Relaxed structures: Fm-3m Al(100) on P-43n Ag3PO4(100)

10 cells of Al(100) on 2 of Ag3PO4(100), with [021] along [011]; the film is strained by −4.9% and −4.9% in the plane and +5.4% along its normal. The learned potential PET-MAD placed the film on the substrate, for up to three pairs of terminations. DFT then relaxed up to 6 Å on each side of the interface, with the rest of the substrate held and the rest of the film rigid, and the same atoms of each slab alone.

The interface (Ag48Al60O64P16), relaxed in r2SCAN+rVV10:
188
Lattice="5.9819 5.9819 0 -5.9819 5.9819 0 0 0 50.4" pbc="T T F"
Ag 2.973 5.968 7.545
O 2.196 4.005 7.644
O 3.768 7.925 7.644
O -1.957 8.131 7.697
O 1.956 9.794 7.713
P 2.922 8.937 8.511
P -2.924 8.977 8.502
Ag -0.109 1.555 8.596
Ag 0.108 4.348 8.597
Ag 0.008 7.542 8.63
Ag -0.008 10.333 8.635
O 2.02 2.115 9.28
O -2.009 3.834 9.279
O 2.102 8.078 9.547
O -2.098 9.849 9.527
Ag -2.992 5.967 9.984
Ag 2.988 5.973 10.364
O -5.035 5.12 10.75
O 0.894 5.075 10.744
O -0.945 6.817 10.739
O 5.089 6.862 10.738
Ag -1.587 3.006 11.528
Ag 1.495 2.955 11.529
P -0.037 5.946 11.634
P -5.951 5.995 11.635
Ag -1.566 8.964 11.618
Ag 1.465 8.961 11.632
O 0.899 0.947 12.519
O -0.907 5.017 12.519
O 0.841 6.855 12.532
O -0.846 11.071 12.534
Ag -2.991 5.982 13.132
Ag 2.991 5.982 13.132
O -2.097 2.097 13.734
O -3.885 3.885 13.734
O 2.097 3.885 13.734
O -2.097 8.079 13.734
Ag 0 1.496 14.627
P -2.991 2.991 14.627
P 2.991 2.991 14.627
Ag 0 4.486 14.627
Ag 0 7.477 14.627
Ag 0 10.468 14.627
O 2.097 2.097 15.521
O -2.097 3.885 15.521
O 3.885 3.885 15.521
O 2.097 8.079 15.521
Ag -2.991 5.982 16.123
Ag 2.991 5.982 16.123
O -0.893 0.893 16.725
O -5.088 5.088 16.725
O 0.894 5.088 16.725
O -0.894 6.875 16.725
P 0 0 17.618
Ag -1.496 2.991 17.618
Ag 1.496 2.991 17.618
P 0 5.982 17.618
Ag -1.496 8.973 17.618
Ag 1.496 8.973 17.618
O 0.893 0.893 18.512
O -0.894 5.088 18.512
O 5.088 5.088 18.512
O 0.894 6.875 18.512
Ag -2.991 5.982 19.114
Ag 2.991 5.982 19.114
O -2.097 2.097 19.716
O -3.885 3.885 19.716
O 2.097 3.885 19.716
O -2.097 8.079 19.716
Ag 0 1.496 20.609
P -2.991 2.991 20.609
P 2.991 2.991 20.609
Ag 0 4.486 20.609
Ag 0 7.477 20.609
Ag 0 10.468 20.609
O 2.097 2.097 21.503
O -2.097 3.885 21.503
O 3.885 3.885 21.503
O 2.097 8.079 21.503
Ag -2.991 5.982 22.105
Ag 2.991 5.982 22.105
O -0.893 0.893 22.707
O -5.088 5.088 22.707
O 0.894 5.088 22.707
O -0.894 6.875 22.707
P 0 0 23.6
Ag -1.496 2.991 23.6
Ag 1.496 2.991 23.6
P 0 5.982 23.6
Ag -1.496 8.973 23.6
Ag 1.496 8.973 23.6
O 0.893 0.893 24.494
O -0.894 5.088 24.494
O 5.088 5.088 24.494
O 0.894 6.875 24.494
Ag -2.991 5.982 25.096
Ag 2.991 5.982 25.096
O 2.15 3.789 25.71
O -1.95 8.055 25.74
O 3.786 8.156 25.674
O 1.973 9.926 25.756
Ag 0 1.264 26.541
Ag 0.03 4.195 26.551
P -2.891 8.927 26.618
P 2.922 9.031 26.605
Ag 0.049 7.215 26.739
Ag 0.005 10.281 26.798
O -2.111 3.974 27.447
O -3.781 7.975 27.483
O -2.07 9.856 27.531
O 2.081 8.176 27.578
Ag -2.856 6.008 27.872
Ag 2.872 6.004 27.856
O -1.146 1.293 28.488
O 1.294 4.523 28.733
O -0.363 6.418 28.972
O 0.385 11.309 29.041
P 5.453 6.416 29.589
Ag -2.502 2.962 29.703
P 0.385 5.293 29.662
Ag 2.316 2.712 29.765
O -0.537 4.298 30.408
O 0.27 1.397 30.529
O 4.312 5.838 30.48
Ag -1.219 7.99 30.531
Ag -3.235 5.979 30.566
Ag 1.043 9.618 30.552
O 1.268 5.912 30.863
Al 0.735 7.297 32.096
Al -0.73 3.878 32.18
Al 0.588 1.423 32.306
Al 4.167 6.034 32.267
Al -3.027 8.608 32.332
Al 2.987 8.604 32.299
Al 1.776 4.89 32.419
Al -0.582 9.64 32.605
Al -4.211 5.006 32.708
Al -1.766 6.288 32.677
Al -1.211 1.987 34.385
Al 2.405 6.782 34.359
Al 1.153 3.169 34.472
Al 3.545 4.36 34.522
Al 0.053 5.586 34.458
Al -0.056 11.58 34.548
Al -2.355 4.372 34.555
Al -3.61 6.812 34.603
Al -1.191 7.98 34.643
Al 1.215 9.137 34.586
Al 0.572 1.394 36.638
Al -0.587 3.777 36.62
Al 1.796 4.98 36.63
Al 4.16 6.19 36.623
Al 0.615 7.365 36.639
Al -3.008 8.568 36.646
Al 3.008 8.568 36.626
Al -4.186 4.984 36.668
Al -1.793 6.167 36.68
Al -0.6 9.782 36.68
Al -1.199 1.992 38.699
Al 1.194 3.188 38.699
Al -2.395 4.384 38.699
Al 3.587 4.384 38.699
Al -0.002 5.581 38.699
Al -3.591 6.777 38.699
Al 2.39 6.777 38.699
Al -1.199 7.973 38.699
Al 1.194 9.17 38.699
Al -0.002 11.563 38.699
Al 0.595 1.393 40.803
Al -0.602 3.785 40.803
Al -4.191 4.982 40.803
Al 1.791 4.982 40.803
Al -1.798 6.178 40.803
Al 4.184 6.178 40.803
Al 0.595 7.374 40.803
Al -2.994 8.571 40.803
Al 2.987 8.571 40.803
Al -0.602 9.767 40.803
Al -1.201 1.993 42.905
Al 1.192 3.189 42.905
Al -2.397 4.385 42.905
Al 3.585 4.385 42.905
Al -0.005 5.582 42.905
Al -3.594 6.778 42.905
Al 2.388 6.778 42.905
Al -1.201 7.975 42.905
Al 1.192 9.171 42.905
Al -0.005 11.564 42.905

The strained slab of Fm-3m Al(100) alone (Al60), relaxed in r2SCAN+rVV10:
60
Lattice="5.9819 5.9819 0 -5.9819 5.9819 0 0 0 24" pbc="T T F"
Al 0.604 1.398 6.626
Al -0.592 3.79 6.626
Al -4.181 4.987 6.626
Al 1.801 4.987 6.626
Al -1.788 6.183 6.626
Al 4.193 6.183 6.626
Al 0.604 7.379 6.626
Al -2.985 8.576 6.626
Al 2.997 8.576 6.626
Al -0.592 9.772 6.625
Al -1.19 1.996 8.803
Al 1.203 3.192 8.803
Al -2.386 4.388 8.803
Al 3.596 4.388 8.803
Al 0.007 5.585 8.803
Al -3.583 6.781 8.803
Al 2.399 6.781 8.803
Al -1.19 7.978 8.803
Al 1.203 9.174 8.803
Al 0.006 11.567 8.803
Al 0.605 1.398 10.95
Al -0.591 3.791 10.95
Al -4.18 4.987 10.95
Al 1.802 4.987 10.95
Al -1.788 6.184 10.95
Al 4.194 6.184 10.95
Al 0.605 7.38 10.95
Al -2.984 8.576 10.95
Al 2.998 8.576 10.95
Al -0.591 9.773 10.95
Al -1.189 1.996 13.04
Al 1.204 3.193 13.04
Al -2.385 4.389 13.04
Al 3.597 4.389 13.04
Al 0.008 5.586 13.04
Al -3.582 6.782 13.04
Al 2.4 6.782 13.04
Al -1.189 7.978 13.04
Al 1.204 9.175 13.04
Al 0.008 11.568 13.04
Al 0.605 1.397 15.143
Al -0.592 3.79 15.143
Al -4.181 4.987 15.143
Al 1.801 4.987 15.143
Al -1.788 6.183 15.143
Al 4.194 6.183 15.143
Al 0.605 7.379 15.143
Al -2.985 8.576 15.143
Al 2.997 8.576 15.143
Al -0.592 9.772 15.143
Al -1.191 1.998 17.245
Al 1.202 3.194 17.245
Al -2.388 4.39 17.245
Al 3.594 4.39 17.245
Al 0.005 5.587 17.245
Al -3.584 6.783 17.245
Al 2.398 6.783 17.245
Al -1.191 7.979 17.245
Al 1.202 9.176 17.245
Al 0.005 11.569 17.245
